Relaxed structures from a DFT study of an N vacancy near the interface of Si3N4 on the polar faces of GaN

They can include metastable forms and reference structures, such as a clean host or a free molecule. Learned potentials proposed many of the starting structures, and made any amorphous part.

A periodic cell (Ga75H21N145Si50, charge -4, net moment 1 μB), relaxed in r2SCAN:
291
Lattice="11.4786 0 0 -0.4415 11.4701 0 -0.2932 -0.2245 23.9293" pbc="T T T"
H 7.325 10.402 0.053
N 0.021 6.604 0.53
N 10.053 1.243 0.683
N 9.161 4.377 0.686
N 6.949 1.962 0.824
N 3.812 2.696 0.825
N 0.76 3.527 0.822
N 6.114 4.963 0.756
N 3.046 5.76 0.841
N 2.136 8.857 0.835
N 10.5 9.64 0.823
N 4.282 11.079 0.785
N 1.653 0.421 0.885
N 8.282 7.344 0.915
N 5.238 8.07 0.885
N 7.403 10.405 1.057
Ga 8.692 2.474 1.332
Ga 10.116 7.83 1.344
Ga 0.347 1.655 1.404
Ga 5.656 3.163 1.425
Ga 10.935 4.829 1.4
Ga 4.737 6.249 1.409
Ga 1.773 7.017 1.35
Ga 0.801 10.174 1.429
Ga 9.21 10.975 1.446
Ga 6.505 0.27 1.477
Ga 3.343 0.891 1.471
Ga 2.558 4.07 1.452
Ga 7.836 5.546 1.45
Ga 6.978 8.61 1.55
Ga 3.891 9.33 1.5
N 8.753 2.502 3.338
N 10.947 4.798 3.31
N 1.692 7.085 3.318
N 10.094 7.822 3.296
N 6.51 0.193 3.424
N 3.449 0.94 3.418
N 0.337 1.728 3.378
N 5.624 3.26 3.38
N 2.551 3.996 3.395
N 7.858 5.539 3.364
N 4.803 6.313 3.372
N 6.982 8.61 3.45
N 3.889 9.361 3.412
N 0.774 10.103 3.398
N 9.208 10.901 3.399
Ga 1.653 0.433 4.025
Ga 10.067 1.229 4.038
Ga 6.98 1.996 4.002
Ga 3.875 2.731 4.044
Ga 0.786 3.499 4.013
Ga 9.192 4.268 4.006
Ga 6.093 5.032 4.032
Ga 3.011 5.801 3.981
Ga -0.056 6.57 3.982
Ga 8.339 7.327 4.021
Ga 2.1 8.851 4.036
Ga 7.429 10.415 4.049
Ga 5.216 8.081 4.063
Ga 10.505 9.584 4.075
Ga 4.322 11.152 4.077
N 9.206 4.282 5.943
N 3.029 5.8 5.931
N -0.02 6.517 5.874
N 8.318 7.343 5.928
N 1.662 0.432 5.984
N 10.076 1.216 5.985
N 6.985 1.994 5.956
N 3.887 2.74 5.984
N 0.807 3.491 5.957
N 6.108 5.039 5.965
N 5.21 8.109 5.986
N 2.114 8.876 5.969
N 10.49 9.553 6.033
N 7.429 10.422 5.979
N 4.324 11.165 6.01
Ga 6.542 0.215 6.631
Ga 3.419 0.963 6.644
Ga 0.364 1.724 6.648
Ga 8.75 2.504 6.612
Ga 5.658 3.26 6.616
Ga 2.566 4.03 6.607
Ga 10.984 4.786 6.603
Ga 7.883 5.584 6.595
Ga 4.778 6.315 6.604
Ga 1.701 7.077 6.584
Ga 7.004 8.623 6.599
Ga 3.871 9.375 6.632
Ga 0.762 10.117 6.678
Ga 9.206 10.887 6.657
Ga 10.114 7.706 6.823
N 11.003 4.804 8.544
N 7.898 5.668 8.512
N 4.785 6.333 8.536
N 1.768 7.114 8.515
N 6.926 8.713 8.522
N 6.519 0.251 8.576
N 3.422 0.998 8.584
N 0.381 1.76 8.606
N 8.738 2.559 8.553
N 5.659 3.294 8.553
N 2.577 4.045 8.553
N 3.853 9.403 8.562
N 0.748 10.16 8.623
N 9.184 10.995 8.582
Ga -0.127 6.777 8.969
Ga 9.199 4.381 9.118
Ga 6.157 5.1 9.143
Ga 8.49 7.615 9.086
Ga 5.21 8.132 9.146
Ga 10.071 1.276 9.204
Ga 6.978 2.03 9.208
Ga 3.892 2.782 9.225
Ga 0.829 3.552 9.243
Ga 3.015 5.827 9.195
Ga 2.084 8.894 9.229
Ga 7.436 10.458 9.202
Ga 4.3 11.181 9.19
Ga 1.666 0.445 9.288
Ga 10.399 9.56 9.391
N -0.084 6.697 10.978
N 8.34 7.422 11.043
N 10.05 1.304 11.143
N 9.184 4.385 11.05
N 6.132 5.08 11.067
N 2.999 5.848 11.135
N 5.238 8.121 11.082
N 4.272 11.152 11.119
N 6.972 2.009 11.172
N 3.897 2.808 11.164
N 0.827 3.576 11.237
N 2.135 8.89 11.193
N 7.429 10.459 11.17
N 1.708 0.48 11.253
N 10.564 9.864 11.526
Ga 10.955 4.936 11.591
Ga 8.755 2.612 11.69
Ga 7.861 5.682 11.688
Ga 4.79 6.327 11.692
Ga 10.095 7.986 11.701
Ga 7.01 8.643 11.695
Ga 6.464 0.199 11.755
Ga 0.343 1.755 11.838
Ga 5.668 3.321 11.778
Ga 1.647 7.098 11.768
Ga 3.922 9.348 11.755
Ga 3.47 1.022 11.869
Ga 2.609 4.095 11.919
Ga 9.126 11.065 11.918
Ga 0.92 10.172 12.046
H 3.7 1.1 13.441
H 0.213 1.568 13.381
N 8.946 2.956 13.551
N 10.806 5.209 13.554
N 8.082 5.788 13.628
N 4.927 6.261 13.591
N 10.011 7.809 13.63
N 7.015 8.329 13.603
N 5.67 11.329 13.581
N 5.671 3.507 13.689
N 1.416 7.137 13.721
N 2.976 4.313 13.792
N 4.073 8.771 13.764
N 9.029 -0.001 13.944
H 0.005 4.537 13.939
H 6.631 3.704 13.963
N 1.613 9.813 13.976
Si 9.159 4.582 14.055
Si 8.417 7.425 14.135
H 4.237 9.725 14.12
Si -0.202 6.838 14.243
Si 5.5 7.711 14.189
Si 4.602 4.747 14.286
H 0.475 2.663 14.413
Si 2.415 8.335 14.468
H 9.347 10.972 14.455
Si 5.523 1.193 14.618
Si 6.976 11.131 14.643
Si 8.809 1.707 14.7
N 0.588 3.392 15.127
Si 2.222 3.882 15.242
N 7.251 1.323 15.285
Si 0.924 10.572 15.254
N 1.532 0.778 15.503
N 10.693 10.6 15.647
N 9.238 4.332 15.726
N 3.38 2.688 15.836
N 10.113 1.827 15.869
N 5.712 7.639 15.908
N 8.488 7.837 15.862
N 4.616 0.293 16.003
N 4.725 4.822 16.047
N -0.357 6.772 16.009
N 6.613 10.143 15.975
Si 10.645 3.445 16.131
Si -0.101 0.774 16.23
N 2.829 8.019 16.17
Si 3.035 1.125 16.29
H 9.104 5.125 16.338
N 1.984 5.22 16.405
Si 7.061 8.558 16.459
Si 4.591 3.304 16.902
Si 9.832 7.561 16.888
Si 4.394 7.88 16.911
N 1.309 10.001 16.908
H 6.435 1.969 17.016
Si 5.265 10.782 16.971
Si 0.529 5.725 17.138
Si 3.49 5.348 17.186
Si -0.353 10.174 17.275
N 11.091 4.191 17.584
Si 2.528 9.125 17.606
N 4.276 9.485 17.613
N 5.732 2.316 17.68
H 6.829 6.021 17.826
N -0.146 0.294 17.937
N 2.583 1.33 17.925
N 10.33 8.888 17.937
N 9.416 6.412 18.083
N 4.092 6.646 18.104
N 6.862 0.072 18.197
N 3.578 3.958 18.168
N 7.109 8.723 18.176
H 2.015 0.608 18.339
H 8.755 2.135 18.437
N 0.624 6.709 18.589
Si 7.943 5.969 18.784
Si 2.733 2.711 18.903
Si 7.393 10.325 18.899
N 9.609 2.186 18.988
Si 10.064 3.856 19.005
Si 5.923 1.25 19.138
Si 10.37 0.695 19.334
N 8.366 4.407 19.325
N 2.114 8.807 19.348
Si 10.583 6.475 19.369
N 9.001 10.652 19.471
Si 10.129 9.277 19.641
Si 6.521 8.088 19.734
Si 4.295 6.238 19.822
N 1.382 3.032 19.931
Si 1.618 7.231 19.944
N 5.009 -0.114 19.965
N 3.879 2.242 20.076
N 10.94 4.926 20.054
N 5.446 4.865 20.17
N 7.514 6.816 20.247
N 2.585 5.83 20.276
N 9.913 7.741 20.315
N 4.915 7.878 20.29
N 6.67 9.709 20.343
N 6.431 2.441 20.359
Si 7.137 4.007 20.431
N 2.183 0.281 20.481
Si 1.145 4.617 20.606
N -0.02 9.87 20.61
Si 1.727 10.032 20.584
Si 4.924 3.326 20.749
Si 3.803 0.698 20.787
Si 4.8 9.699 20.816
N 11.034 0.977 20.917
Si 1.146 1.576 20.968
H -0.364 10.75 21.032
Si 8.713 7.312 21.472
H 0.171 8.182 21.531
N 0.709 7.316 21.562
N 3.146 9.835 21.686
Si 7.281 10.034 21.955
N 8.43 0.174 22.22
N 7.366 4.261 22.172
N 0.77 4.766 22.313
N 9.555 5.956 22.346
N 8.202 8.662 22.34
H 7.642 0.787 22.449
N 4.515 3.597 22.399
N 5.535 10.101 22.422
N 4.091 0.907 22.466
N 1.682 2.252 22.488
Si 9.965 1.072 22.612
N 10.128 2.943 22.551
H 5.497 6.08 22.55
Si -0.162 6.177 22.646
Si 8.978 4.308 22.84
Si 5.786 4.683 22.937
Si 3.412 2.367 23.032
Si 0.363 3.268 23.024
Si 4.056 10.796 22.966
H 1.894 8.66 23.743
H 10.134 9.46 23.733
H 7.939 7.291 23.834
H 4.982 7.909 23.795

A periodic cell (Ga75H21N145Si50, charge -4, net moment 1 μB), relaxed in r2SCAN:
291
Lattice="11.4786 0 0 -0.4415 11.4701 0 -0.2932 -0.2245 23.9293" pbc="T T T"
H 7.275 10.341 0.048
N 0.03 6.612 0.519
N 10.059 1.255 0.662
N 9.164 4.384 0.681
N 6.956 1.959 0.821
N 3.82 2.702 0.825
N 0.769 3.534 0.813
N 6.123 4.964 0.764
N 3.062 5.758 0.825
N 2.16 8.859 0.812
N 10.513 9.647 0.801
N 4.289 11.082 0.783
N 1.667 0.434 0.86
N 8.29 7.346 0.913
N 5.255 8.067 0.896
N 7.4 10.393 1.046
Ga 8.696 2.479 1.335
Ga 1.792 7.02 1.334
Ga 10.125 7.837 1.333
Ga 0.358 1.659 1.396
Ga 5.665 3.16 1.431
Ga 10.94 4.829 1.392
Ga 4.743 6.249 1.422
Ga 0.824 10.181 1.397
Ga 9.206 10.978 1.411
Ga 6.516 0.267 1.483
Ga 3.352 0.895 1.472
Ga 2.566 4.077 1.457
Ga 7.845 5.551 1.461
Ga 3.907 9.33 1.505
Ga 6.991 8.602 1.575
N 8.763 2.498 3.336
N 10.953 4.789 3.294
N 1.717 7.087 3.296
N 10.114 7.827 3.279
N 6.527 0.184 3.43
N 3.47 0.94 3.415
N 0.35 1.727 3.367
N 5.639 3.253 3.383
N 2.561 3.998 3.397
N 7.87 5.542 3.374
N 4.812 6.309 3.381
N 3.916 9.354 3.417
N 0.816 10.109 3.359
N 9.208 10.913 3.359
N 7.007 8.597 3.472
Ga -0.031 6.562 3.947
Ga 1.672 0.435 4.016
Ga 10.081 1.224 4.033
Ga 6.993 1.987 4.01
Ga 3.885 2.731 4.048
Ga 0.794 3.499 4.016
Ga 9.204 4.264 4.008
Ga 6.101 5.026 4.037
Ga 3.017 5.803 3.999
Ga 8.374 7.323 4.043
Ga 2.119 8.847 4.031
Ga 10.535 9.616 4.008
Ga 5.238 8.071 4.083
Ga 7.451 10.406 4.056
Ga 4.337 11.146 4.084
N 0.018 6.48 5.819
N 9.212 4.264 5.941
N 3.034 5.8 5.949
N 10.541 9.62 5.933
N 1.693 0.445 5.971
N 10.093 1.207 5.986
N 6.998 1.971 5.967
N 3.898 2.737 5.988
N 0.815 3.485 5.958
N 6.113 5.024 5.965
N 8.388 7.325 5.96
N 5.25 8.086 6.01
N 2.14 8.864 5.964
N 7.459 10.392 5.994
N 4.345 11.149 6.02
Ga 6.569 0.183 6.638
Ga 3.442 0.957 6.644
Ga 0.384 1.72 6.649
Ga 8.768 2.487 6.614
Ga 5.67 3.242 6.616
Ga 2.569 4.027 6.612
Ga 10.988 4.792 6.613
Ga 7.893 5.557 6.599
Ga 4.783 6.292 6.624
Ga 1.682 7.072 6.62
Ga 7.058 8.582 6.623
Ga 3.896 9.35 6.637
Ga 9.246 10.868 6.642
Ga 10.254 7.771 6.715
Ga 0.802 10.129 6.659
N 10.959 4.8 8.532
N 7.794 5.491 8.509
N 1.671 7.118 8.538
N 6.569 0.167 8.593
N 3.471 0.99 8.595
N 0.396 1.749 8.62
N 8.755 2.475 8.559
N 5.646 3.214 8.562
N 2.567 4.034 8.567
N 4.759 6.288 8.567
N 7.053 8.579 8.559
N 3.912 9.353 8.572
N 0.885 10.239 8.599
N 9.26 10.875 8.592
Ga 10.993 7.051 8.978
Ga 9.197 4.324 9.11
Ga 5.268 8.074 9.146
Ga 10.098 1.203 9.199
Ga 6.994 1.968 9.191
Ga 3.88 2.771 9.221
Ga 0.79 3.579 9.222
Ga 6.089 5.005 9.167
Ga 2.938 5.847 9.192
Ga 8.491 7.279 9.182
Ga 2.1 8.867 9.208
Ga 7.5 10.354 9.206
Ga 4.325 11.138 9.178
Ga 1.723 0.483 9.302
Ga 10.611 9.542 9.348
N -0.11 6.703 11.01
N 10.055 1.277 11.144
N 9.162 4.364 11.053
N 6.106 4.998 11.125
N 8.274 7.384 11.14
N 5.23 8.07 11.092
N 4.276 11.115 11.128
N 6.979 1.971 11.168
N 3.882 2.79 11.19
N 0.806 3.572 11.236
N 2.977 5.837 11.15
N 2.127 8.881 11.189
N 7.445 10.411 11.182
N 1.737 0.487 11.316
N 10.572 9.855 11.548
Ga 10.931 4.95 11.567
Ga 6.489 0.157 11.707
Ga 8.766 2.593 11.679
Ga 7.837 5.636 11.736
Ga 4.768 6.276 11.697
Ga 10.066 7.975 11.696
Ga 6.979 8.613 11.731
Ga 3.908 9.294 11.736
Ga 3.51 1 11.841
Ga 0.337 1.762 11.847
Ga 5.662 3.239 11.77
Ga 1.608 7.094 11.756
Ga 2.572 4.095 11.907
Ga 9.141 11.041 11.918
Ga 0.921 10.154 12.054
H 0.174 1.599 13.392
N 6.095 -0.045 13.54
H 3.955 1.199 13.486
N 8.91 2.959 13.547
N 10.776 5.204 13.56
N 5 6.116 13.602
N 9.982 7.808 13.64
N 6.974 8.304 13.637
N 8.049 5.768 13.673
N 1.391 7.131 13.73
N 5.581 3.156 13.85
N 2.956 4.273 13.795
N 4.065 8.667 13.757
H -0.018 4.536 13.929
N 8.992 0.019 13.966
N 1.644 9.82 13.979
H 6.553 3.386 14.082
Si 9.143 4.575 14.07
Si 8.395 7.416 14.143
H 4.257 9.612 14.123
Si -0.231 6.836 14.239
Si 5.495 7.614 14.2
Si 4.566 4.651 14.332
H 0.45 2.681 14.417
Si 5.51 1.304 14.502
Si 2.394 8.316 14.473
H 9.304 10.98 14.475
Si 6.933 11.183 14.629
Si 8.79 1.723 14.701
N 0.565 3.394 15.148
Si 0.924 10.584 15.239
N 7.2 1.381 15.262
Si 2.185 3.902 15.256
N 1.529 0.797 15.469
N 10.691 10.617 15.623
N 9.21 4.32 15.743
N 3.379 2.726 15.837
N 4.633 0.426 15.9
N 10.091 1.834 15.868
N 5.692 7.637 15.919
N 8.467 7.852 15.867
N 6.579 10.171 15.938
N -0.379 6.778 16.008
N 4.727 4.823 16.069
Si -0.11 0.789 16.207
Si 10.621 3.452 16.15
N 2.805 8.019 16.181
Si 3.018 1.163 16.262
H 9.071 5.123 16.341
N 1.972 5.24 16.404
Si 7.037 8.582 16.438
Si 9.814 7.575 16.886
Si 4.377 7.919 16.909
N 1.294 10.028 16.895
Si 5.261 10.855 16.917
H 6.416 2.012 17.022
Si 4.566 3.328 16.95
Si 0.511 5.745 17.138
Si 3.475 5.381 17.191
Si -0.369 10.194 17.258
N 4.243 9.566 17.538
N 11.082 4.209 17.59
Si 2.506 9.153 17.595
N 5.716 2.341 17.695
H 6.823 6.037 17.822
N -0.153 0.316 17.914
N 2.587 1.35 17.905
N 10.318 8.908 17.924
N 9.407 6.429 18.085
N 4.084 6.68 18.104
N 6.851 0.107 18.172
N 3.545 3.991 18.182
N 7.082 8.759 18.155
H 2.03 0.62 18.321
H 8.733 2.161 18.458
N 0.615 6.731 18.584
Si 7.934 5.986 18.784
Si 2.719 2.724 18.91
Si 7.38 10.354 18.882
N 9.604 2.208 18.979
Si 10.056 3.878 19.011
Si 5.915 1.269 19.145
Si 10.369 0.718 19.322
N 8.359 4.427 19.33
N 2.115 8.83 19.334
Si 10.576 6.498 19.37
N 8.992 10.678 19.45
Si 10.12 9.301 19.63
Si 6.518 8.119 19.722
Si 4.291 6.263 19.824
N 1.371 3.05 19.927
Si 1.612 7.252 19.937
N 5.008 -0.095 19.959
N 3.879 2.257 20.069
N 10.936 4.949 20.053
N 5.439 4.885 20.163
N 7.507 6.845 20.238
N 2.582 5.854 20.27
N 9.906 7.767 20.309
N 4.911 7.909 20.275
N 6.669 9.739 20.331
N 6.427 2.46 20.361
Si 7.132 4.025 20.437
N 2.183 0.302 20.466
Si 1.14 4.636 20.604
N -0.023 9.894 20.59
Si 1.724 10.054 20.573
Si 3.802 0.712 20.788
Si 4.918 3.346 20.751
Si 4.798 9.72 20.813
N 11.034 0.991 20.899
Si 1.141 1.591 20.964
H -0.367 10.776 21.01
N 0.704 7.336 21.55
Si 8.708 7.336 21.469
H 0.163 8.2 21.521
N 3.143 9.857 21.675
Si 7.281 10.062 21.948
N 8.424 0.2 22.216
N 7.364 4.279 22.172
N 0.77 4.784 22.306
N 9.552 5.977 22.339
N 8.197 8.688 22.33
N 4.514 3.61 22.399
N 5.533 10.119 22.412
H 7.638 0.804 22.475
N 4.091 0.921 22.463
N 1.685 2.268 22.478
N 10.131 2.961 22.543
Si 9.958 1.09 22.626
H 5.494 6.087 22.558
Si -0.164 6.194 22.643
Si 8.978 4.325 22.839
Si 5.786 4.692 22.95
Si 3.412 2.379 23.035
Si 0.367 3.283 23.019
Si 4.056 10.81 22.968
H 1.934 8.658 23.721
H 10.146 9.46 23.711
H 7.932 7.287 23.834
H 5.006 7.903 23.807

A periodic cell (Ga75H21N145Si50, charge -3), relaxed in r2SCAN:
291
Lattice="11.4786 0 0 -0.4415 11.4701 0 -0.2932 -0.2245 23.9293" pbc="T T T"
H 7.257 10.271 0.015
N 10.173 1.217 0.429
N 0.046 6.617 0.519
N 9.183 4.388 0.666
N 1.701 0.419 0.81
N 7.001 1.946 0.775
N 3.847 2.7 0.834
N 0.776 3.55 0.818
N 6.144 4.961 0.761
N 3.082 5.756 0.813
N 2.189 8.851 0.8
N 10.554 9.626 0.761
N 4.313 11.079 0.778
N 8.312 7.341 0.909
N 5.28 8.064 0.888
N 7.428 10.385 1.001
Ga 8.743 2.479 1.267
Ga 1.815 7.018 1.333
Ga 10.146 7.832 1.337
Ga 9.246 10.957 1.325
Ga 0.418 1.66 1.361
Ga 5.706 3.151 1.419
Ga 10.954 4.849 1.4
Ga 4.761 6.248 1.423
Ga 0.858 10.17 1.383
Ga 6.546 0.258 1.46
Ga 3.378 0.887 1.467
Ga 2.596 4.083 1.465
Ga 7.859 5.55 1.465
Ga 3.933 9.323 1.499
Ga 7.014 8.597 1.572
N 0.371 1.722 3.324
N 8.806 2.484 3.265
N 10.972 4.792 3.294
N 1.734 7.083 3.292
N 10.131 7.827 3.275
N 0.836 10.108 3.34
N 9.235 10.921 3.286
N 6.55 0.181 3.402
N 3.487 0.934 3.404
N 5.669 3.244 3.366
N 2.583 3.996 3.396
N 7.89 5.536 3.37
N 4.831 6.305 3.377
N 3.936 9.351 3.409
N 7.028 8.595 3.463
Ga -0.012 6.566 3.95
Ga 1.691 0.429 4.009
Ga 10.108 1.214 4.005
Ga 7.027 1.98 3.984
Ga 3.911 2.725 4.039
Ga 0.813 3.495 4.005
Ga 9.225 4.253 3.991
Ga 6.119 5.02 4.033
Ga 3.036 5.803 4.001
Ga 8.392 7.32 4.04
Ga 2.139 8.845 4.024
Ga 10.551 9.62 3.99
Ga 7.479 10.408 4.029
Ga 5.257 8.07 4.079
Ga 4.36 11.143 4.073
N 0.028 6.479 5.823
N 7.02 1.97 5.941
N 0.828 3.478 5.946
N 9.225 4.254 5.923
N 3.047 5.799 5.948
N 10.549 9.612 5.922
N 1.704 0.441 5.96
N 10.108 1.202 5.957
N 3.915 2.734 5.978
N 6.127 5.021 5.96
N 8.397 7.321 5.953
N 5.263 8.085 6.004
N 2.152 8.863 5.956
N 7.477 10.393 5.969
N 4.361 11.148 6.008
Ga 6.586 0.184 6.623
Ga 3.455 0.954 6.636
Ga 0.395 1.715 6.641
Ga 8.784 2.48 6.603
Ga 5.688 3.236 6.607
Ga 2.583 4.022 6.606
Ga 11 4.783 6.601
Ga 7.906 5.55 6.591
Ga 4.798 6.291 6.621
Ga 1.698 7.073 6.612
Ga 7.068 8.586 6.611
Ga 3.909 9.351 6.63
Ga 9.258 10.868 6.632
Ga 10.251 7.761 6.709
Ga 0.81 10.124 6.652
N 8.765 2.477 8.548
N 10.968 4.81 8.527
N 7.817 5.507 8.505
N 1.668 7.121 8.536
N 7.06 8.588 8.548
N 6.576 0.172 8.58
N 3.474 0.989 8.588
N 0.4 1.751 8.611
N 5.66 3.219 8.553
N 2.574 4.035 8.56
N 4.766 6.291 8.563
N 3.917 9.354 8.566
N 0.875 10.228 8.595
N 9.263 10.882 8.581
Ga 11.052 6.998 8.975
Ga 9.205 4.319 9.108
Ga 5.274 8.077 9.143
Ga 10.104 1.205 9.198
Ga 7.003 1.971 9.189
Ga 3.891 2.772 9.214
Ga 0.799 3.577 9.22
Ga 6.104 5.011 9.161
Ga 2.946 5.846 9.191
Ga 8.498 7.304 9.169
Ga 2.107 8.874 9.211
Ga 7.505 10.363 9.202
Ga 4.333 11.141 9.171
Ga 1.724 0.478 9.294
Ga 10.597 9.54 9.358
N -0.108 6.7 11.007
N 10.058 1.278 11.144
N 9.168 4.362 11.052
N 6.111 5.003 11.12
N 2.978 5.838 11.149
N 8.287 7.387 11.123
N 5.233 8.071 11.09
N 4.28 11.117 11.122
N 6.984 1.974 11.168
N 3.887 2.794 11.187
N 0.808 3.572 11.233
N 2.126 8.885 11.194
N 7.448 10.414 11.181
N 1.74 0.488 11.311
Ga 10.935 4.946 11.573
N 10.573 9.859 11.553
Ga 6.491 0.16 11.708
Ga 8.771 2.591 11.689
Ga 7.844 5.639 11.726
Ga 4.77 6.275 11.696
Ga 10.072 7.98 11.698
Ga 6.984 8.613 11.725
Ga 3.911 9.297 11.734
Ga 3.514 1.003 11.826
Ga 0.341 1.761 11.847
Ga 5.667 3.244 11.771
Ga 1.612 7.096 11.759
Ga 2.572 4.094 11.907
Ga 9.141 11.045 11.922
Ga 0.921 10.16 12.06
H 0.185 1.595 13.393
N 6.086 -0.046 13.539
H 3.962 1.206 13.493
N 8.92 2.955 13.561
N 10.774 5.208 13.563
N 4.984 6.113 13.606
N 9.974 7.812 13.64
N 6.963 8.298 13.631
N 8.046 5.769 13.664
N 1.383 7.141 13.732
N 2.938 4.267 13.8
N 4.05 8.674 13.76
N 5.567 3.162 13.854
H -0.023 4.539 13.936
N 8.983 0.026 13.982
N 1.61 9.833 14.006
H 6.536 3.392 14.098
Si 9.139 4.578 14.07
Si 8.387 7.415 14.139
H 4.25 9.619 14.123
Si -0.239 6.841 14.241
Si 5.481 7.613 14.198
Si 4.548 4.649 14.338
H 0.42 2.672 14.429
Si 5.482 1.303 14.493
Si 2.378 8.33 14.477
H 9.288 10.984 14.496
Si 6.92 11.191 14.633
Si 8.776 1.726 14.723
N 0.538 3.39 15.157
N 7.178 1.386 15.268
Si 2.161 3.895 15.257
Si 0.888 10.592 15.27
N 1.493 0.803 15.516
N 9.197 4.333 15.746
N 10.659 10.632 15.691
N 3.348 2.719 15.848
N 4.611 0.42 15.906
N 10.059 1.836 15.925
N 5.678 7.634 15.919
N 8.456 7.854 15.865
N 6.563 10.17 15.938
N -0.393 6.783 16.014
N 4.698 4.816 16.083
Si 10.598 3.456 16.162
N 2.789 8.027 16.186
Si -0.135 0.801 16.273
Si 2.998 1.157 16.282
H 9.052 5.134 16.344
N 1.945 5.238 16.403
Si 7.023 8.581 16.431
Si 9.798 7.579 16.887
Si 4.362 7.913 16.907
N 1.28 10.035 16.924
Si 5.242 10.851 16.911
H 6.379 2.012 17.019
Si 4.527 3.321 16.964
Si 0.49 5.746 17.14
Si 3.444 5.375 17.197
Si -0.375 10.197 17.308
N 4.237 9.559 17.55
N 11.062 4.199 17.609
Si 2.5 9.152 17.602
N 5.681 2.333 17.702
H 6.805 6.038 17.831
N 2.579 1.336 17.934
N 10.299 8.907 17.946
N -0.164 0.315 18.007
N 9.393 6.431 18.088
N 4.058 6.676 18.105
N 6.85 0.107 18.172
N 3.495 3.983 18.195
N 7.079 8.755 18.152
H 2.022 0.602 18.341
H 8.748 2.125 18.619
N 0.601 6.732 18.587
Si 7.922 5.983 18.786
Si 2.665 2.718 18.931
Si 7.364 10.346 18.875
Si 10.053 3.875 19.04
Si 5.914 1.262 19.136
N 9.626 2.195 19.129
N 8.345 4.415 19.323
N 2.102 8.83 19.342
Si 10.352 0.677 19.422
Si 10.562 6.5 19.367
N 8.97 10.659 19.509
Si 10.104 9.284 19.645
Si 6.498 8.114 19.715
Si 4.272 6.26 19.821
N 4.972 -0.073 19.946
Si 1.6 7.249 19.939
N 1.284 3.012 19.952
N 3.794 2.293 20.13
N 10.918 4.963 20.069
N 5.422 4.888 20.16
N 7.494 6.848 20.242
N 2.561 5.841 20.269
N 9.897 7.758 20.318
N 4.892 7.907 20.273
N 6.633 9.743 20.314
N 6.39 2.463 20.352
Si 7.109 4.026 20.428
N 2.14 0.301 20.507
Si 1.113 4.635 20.604
N -0.033 9.875 20.602
Si 1.715 10.046 20.585
Si 3.772 0.729 20.795
Si 4.889 3.355 20.751
Si 4.777 9.728 20.801
Si 1.127 1.583 21.047
N 10.987 0.921 21.128
H -0.389 10.695 21.11
Si 8.691 7.356 21.467
H 0.164 8.214 21.518
N 0.703 7.349 21.553
N 3.137 9.864 21.675
Si 7.256 10.086 21.914
N 8.361 0.274 22.146
N 7.364 4.283 22.161
N 0.77 4.812 22.307
N 9.544 6.009 22.35
N 8.2 8.735 22.305
N 4.522 3.62 22.409
N 5.527 10.137 22.397
N 4.08 0.924 22.468
Si 9.808 1.242 22.51
N 1.683 2.29 22.521
N 10.126 3.019 22.505
H 7.575 0.799 22.55
H 5.503 6.095 22.558
Si -0.163 6.221 22.647
Si 8.969 4.377 22.831
Si 3.433 2.39 23.049
Si 0.386 3.335 23.036
Si 5.792 4.7 22.95
Si 4.053 10.816 22.966
H 1.965 8.644 23.709
H 10.195 9.398 23.67
H 7.951 7.267 23.83
H 5.027 7.894 23.798
